Relaxed structures: I4/mcm Ir3Si(001) on Fm-3m ZrN(100)

2 cells of Ir3Si(001) on 5 of ZrN(100), with [1-10] along [01-3]; the film is strained by −2.0% and −2.0% in the plane and +1.6% along its normal. The learned potential PET-MAD placed the film on the substrate, for up to three pairs of terminations. DFT then relaxed up to 6 Å on each side of the interface, with the rest of the substrate held and the rest of the film rigid, and the same atoms of each slab alone.

The interface (36 Ir, 30 N, 12 Si and 30 Zr atoms), relaxed in r2SCAN+rVV10:
108
Lattice="3.2387 6.4773 0 -6.4773 3.2387 0 0 0 38.4" pbc="T T F"
N -6.473 3.24 6.972
N -3.234 3.24 6.972
N 0.004 3.24 6.972
N -3.234 6.478 6.972
N 0.004 6.478 6.972
Zr -1.618 1.62 7.176
Zr -4.856 4.858 7.176
Zr -1.618 4.858 7.176
Zr 1.621 4.858 7.176
Zr -1.618 8.097 7.176
N -1.617 1.619 9.327
N -4.856 4.857 9.327
N -1.617 4.857 9.327
N 1.621 4.857 9.327
N -1.617 8.096 9.327
Zr -3.239 3.237 9.36
Zr -0.001 3.237 9.36
Zr -3.239 6.476 9.36
Zr 0 6.476 9.36
Zr 3.238 6.476 9.36
N 0 0 11.637
Zr -1.619 1.619 11.637
N -3.239 3.239 11.637
N 0 3.239 11.637
Zr -4.858 4.858 11.637
Zr -1.619 4.858 11.637
Zr 1.619 4.858 11.637
N -3.239 6.477 11.637
N 0 6.477 11.637
Zr -1.619 8.097 11.637
Zr 0 0 13.927
N -1.619 1.619 13.927
Zr -3.239 3.239 13.927
Zr 0 3.239 13.927
N -4.858 4.858 13.927
N -1.619 4.858 13.927
N 1.619 4.858 13.927
Zr -3.239 6.477 13.927
Zr 0 6.477 13.927
N -1.619 8.097 13.927
N -0.004 0.002 16.275
Zr -1.631 1.628 16.285
N -3.239 3.235 16.276
N 0.001 3.245 16.276
Zr -4.858 4.858 16.267
Zr -1.608 4.852 16.285
Zr 1.627 4.87 16.284
N -3.233 6.477 16.278
N 0 6.478 16.271
Zr -1.626 8.086 16.286
N -4.86 4.861 18.35
N -1.651 1.63 18.392
N -1.586 4.846 18.395
N 1.631 4.893 18.393
N -1.629 8.067 18.395
Zr -0.04 0.069 18.84
Zr -3.309 3.201 18.843
Zr 0.067 3.284 18.834
Zr -3.196 6.409 18.836
Zr 0.006 6.482 18.886
Ir -0.201 2.019 21.229
Ir -5.218 3.073 21.229
Ir -3.032 4.533 21.223
Ir -4.494 6.72 21.22
Ir -2.849 1.867 21.297
Ir -0.378 4.686 21.293
Ir 1.832 6.132 21.299
Ir -1.826 6.899 21.289
Ir -1.614 3.276 23.248
Ir -4.847 4.898 23.243
Ir -3.232 8.136 23.248
Si -0.811 0.847 23.306
Si -4.039 2.46 23.303
Si 0.814 4.096 23.3
Si -2.413 5.71 23.296
Ir 0.002 6.516 23.288
Ir -2.002 1.448 25.312
Ir 0.217 2.887 25.297
Ir -6.08 3.488 25.3
Ir -3.442 3.667 25.302
Ir -1.225 5.106 25.31
Ir 1.415 5.284 25.311
Ir -3.621 6.305 25.298
Ir -1.403 7.746 25.312
Si -0.803 0.849 27.32
Si -4.043 2.467 27.322
Ir -1.611 3.279 27.331
Si 0.814 4.086 27.322
Ir -4.851 4.896 27.327
Si -2.422 5.707 27.32
Ir 0.007 6.515 27.327
Ir -3.23 8.137 27.331
Ir -2.829 1.86 29.327
Ir -0.196 2.061 29.33
Ir -5.255 3.074 29.331
Ir -3.029 4.493 29.328
Ir -0.397 4.694 29.331
Ir 1.829 6.112 29.328
Ir -4.449 6.718 29.327
Ir -1.815 6.918 29.33
Ir -1.616 3.275 31.341
Ir -4.847 4.899 31.341
Ir 0.011 6.519 31.341
Ir -3.236 8.133 31.341
Si -0.796 0.845 31.396
Si -4.045 2.463 31.395
Si 0.813 4.082 31.395
Si -2.415 5.703 31.396

The strained slab of I4/mcm Ir3Si(001) alone (36 Ir and 12 Si atoms), relaxed in r2SCAN+rVV10:
48
Lattice="3.2387 6.4773 0 -6.4773 3.2387 0 0 0 24" pbc="T T F"
Ir -2.852 1.899 6.947
Ir -3.009 4.545 6.948
Ir 1.849 6.165 6.948
Ir -4.471 6.757 6.947
Ir -0.205 2.056 6.95
Ir -5.22 3.083 6.951
Ir -0.362 4.703 6.951
Ir -1.825 6.914 6.95
Si -0.803 0.873 8.911
Si -4.032 2.492 8.911
Ir -1.61 3.305 8.917
Si 0.825 4.112 8.911
Ir -4.848 4.925 8.918
Si -2.422 5.731 8.911
Ir 0.01 6.544 8.918
Ir -3.229 8.163 8.917
Ir -1.998 1.476 10.928
Ir 0.219 2.917 10.927
Ir -6.079 3.516 10.927
Ir -3.44 3.693 10.928
Ir -1.221 5.135 10.926
Ir 1.418 5.313 10.928
Ir -3.618 6.334 10.928
Ir -1.4 7.775 10.927
Si -0.801 0.877 12.953
Si -4.041 2.494 12.955
Ir -1.609 3.307 12.965
Si 0.817 4.114 12.955
Ir -4.848 4.923 12.96
Si -2.42 5.735 12.953
Ir 0.01 6.543 12.96
Ir -3.228 8.165 12.965
Ir -2.827 1.888 14.961
Ir -0.194 2.088 14.963
Ir -5.252 3.102 14.964
Ir -3.027 4.521 14.961
Ir -0.394 4.721 14.964
Ir 1.831 6.14 14.961
Ir -4.446 6.746 14.961
Ir -1.813 6.946 14.963
Si -0.793 0.873 17.029
Si -4.043 2.491 17.028
Ir -1.614 3.303 16.974
Si 0.815 4.11 17.028
Ir -4.845 4.927 16.975
Si -2.413 5.731 17.029
Ir 0.013 6.547 16.975
Ir -3.233 8.161 16.974

The interface (36 Ir, 30 N, 12 Si and 30 Zr atoms), relaxed in r2SCAN+rVV10:
108
Lattice="3.2387 6.4773 0 -6.4773 3.2387 0 0 0 38.4" pbc="T T F"
N -6.473 3.24 7.008
N -3.234 3.24 7.008
N 0.004 3.24 7.008
N -3.234 6.478 7.008
N 0.004 6.478 7.008
Zr -1.618 1.62 7.211
Zr -4.856 4.858 7.211
Zr -1.618 4.858 7.211
Zr 1.621 4.858 7.211
Zr -1.618 8.097 7.211
N -1.617 1.619 9.363
Zr -3.239 3.237 9.396
Zr -0.001 3.237 9.396
N -4.856 4.857 9.363
N -1.617 4.857 9.363
N 1.621 4.857 9.363
Zr -3.239 6.476 9.396
Zr 0 6.476 9.396
Zr 3.238 6.476 9.396
N -1.617 8.096 9.363
N 0 0 11.672
Zr -1.619 1.619 11.672
N -3.239 3.239 11.672
N 0 3.239 11.672
Zr -4.858 4.858 11.672
Zr -1.619 4.858 11.672
Zr 1.619 4.858 11.672
N -3.239 6.477 11.672
N 0 6.477 11.672
Zr -1.619 8.097 11.672
Zr 0 0 13.963
N -1.619 1.619 13.963
Zr -3.239 3.239 13.963
Zr 0 3.239 13.963
N -4.858 4.858 13.963
N -1.619 4.858 13.963
N 1.619 4.858 13.963
Zr -3.239 6.477 13.963
Zr 0 6.477 13.963
N -1.619 8.097 13.963
Zr -1.601 1.625 16.27
N -6.468 3.249 16.325
N 0.009 3.24 16.334
N -3.221 3.251 16.337
Zr -4.856 4.873 16.293
Zr -1.601 4.856 16.276
Zr 1.619 4.867 16.264
N -3.224 6.485 16.331
N 0.009 6.488 16.313
Zr -1.595 8.112 16.262
N -1.59 1.593 18.423
N 1.596 4.845 18.43
N -1.602 4.898 18.421
N -1.607 8.157 18.412
N -4.843 4.901 18.504
Zr -3.212 6.554 18.634
Zr -3.192 3.219 18.733
Zr -6.461 3.25 18.725
Zr 0.029 6.439 18.775
Zr -0.045 3.249 18.861
Ir -4.686 4.916 20.599
Ir 2.423 5.373 21.233
Si -0.772 1.413 21.303
Si -4.876 2.63 21.343
Ir -2.297 3.23 21.346
Ir -0.4 7.018 21.347
Si -0.217 4.567 21.433
Si -2.814 6.415 21.353
Ir -4.304 6.522 23.232
Ir -4.114 3.915 23.263
Ir -1.882 5.334 23.257
Ir -0.277 0.502 23.422
Ir -0.438 3.109 23.414
Ir 0.759 5.543 23.427
Ir -2.094 8.002 23.427
Ir -2.669 1.682 23.561
Si -4.684 2.744 25.404
Ir -2.324 3.563 25.414
Si 0.147 4.325 25.431
Ir -5.525 5.089 25.392
Si -3.122 5.915 25.351
Ir -0.744 6.684 25.411
Ir -3.92 8.276 25.401
Si -1.451 1.028 25.473
Ir -3.531 2.065 27.447
Ir -0.901 2.267 27.447
Ir -5.959 3.281 27.447
Ir 1.327 3.685 27.447
Ir -3.734 4.698 27.45
Ir -1.101 4.9 27.447
Ir 1.124 6.317 27.45
Ir -2.52 7.125 27.447
Si -1.498 1.049 29.438
Ir 0.92 1.864 29.446
Si -4.743 2.668 29.436
Ir -2.313 3.481 29.447
Si 0.115 4.287 29.436
Ir 2.545 5.1 29.447
Si -3.117 5.907 29.438
Ir -0.699 6.722 29.446
Ir -0.329 0.463 31.411
Ir -2.687 1.639 31.401
Ir -0.479 3.112 31.407
Ir -4.157 3.848 31.4
Ir -1.948 5.321 31.411
Ir 0.701 5.467 31.4
Ir -4.306 6.497 31.401
Ir -2.098 7.97 31.407

The strained slab of I4/mcm Ir3Si(001) alone (36 Ir and 12 Si atoms), relaxed in r2SCAN+rVV10:
48
Lattice="3.2387 6.4773 0 -6.4773 3.2387 0 0 0 24" pbc="T T F"
Si -1.543 0.878 6.952
Ir 0.919 2.157 6.989
Si -4.929 2.886 6.961
Ir -2.186 3.338 6.991
Si -0.065 4.508 6.96
Si -3.164 5.733 6.954
Ir -0.698 7.015 6.99
Ir -3.813 8.192 6.99
Ir -0.245 0.513 8.922
Ir -4.091 3.955 8.931
Ir -1.864 5.371 8.924
Ir 0.767 5.575 8.934
Ir -2.652 1.724 9.092
Ir -0.434 3.159 9.088
Ir -4.272 6.581 9.094
Ir -2.054 8.017 9.086
Si -1.399 1.097 11.042
Si -4.661 2.786 11.041
Ir -2.284 3.581 11.023
Si 0.197 4.406 11.042
Ir -5.503 5.13 11.023
Ir 2.575 5.201 11.023
Si -3.018 5.954 11.042
Ir -0.645 6.75 11.023
Ir -3.491 2.127 13.065
Ir -0.861 2.329 13.064
Ir -5.919 3.342 13.064
Ir 1.367 3.746 13.065
Ir -3.694 4.76 13.067
Ir -1.061 4.962 13.064
Ir 1.164 6.379 13.067
Ir -2.48 7.187 13.064
Si -1.458 1.111 15.055
Ir 0.96 1.926 15.064
Si -4.704 2.729 15.053
Ir -2.273 3.542 15.064
Si 0.154 4.349 15.053
Si -3.077 5.969 15.055
Ir -0.66 6.784 15.064
Ir -3.893 8.4 15.064
Ir -0.289 0.524 17.028
Ir -2.647 1.7 17.018
Ir -0.439 3.173 17.024
Ir -4.117 3.91 17.018
Ir -1.908 5.382 17.028
Ir 0.741 5.529 17.018
Ir -4.266 6.558 17.018
Ir -2.058 8.031 17.024
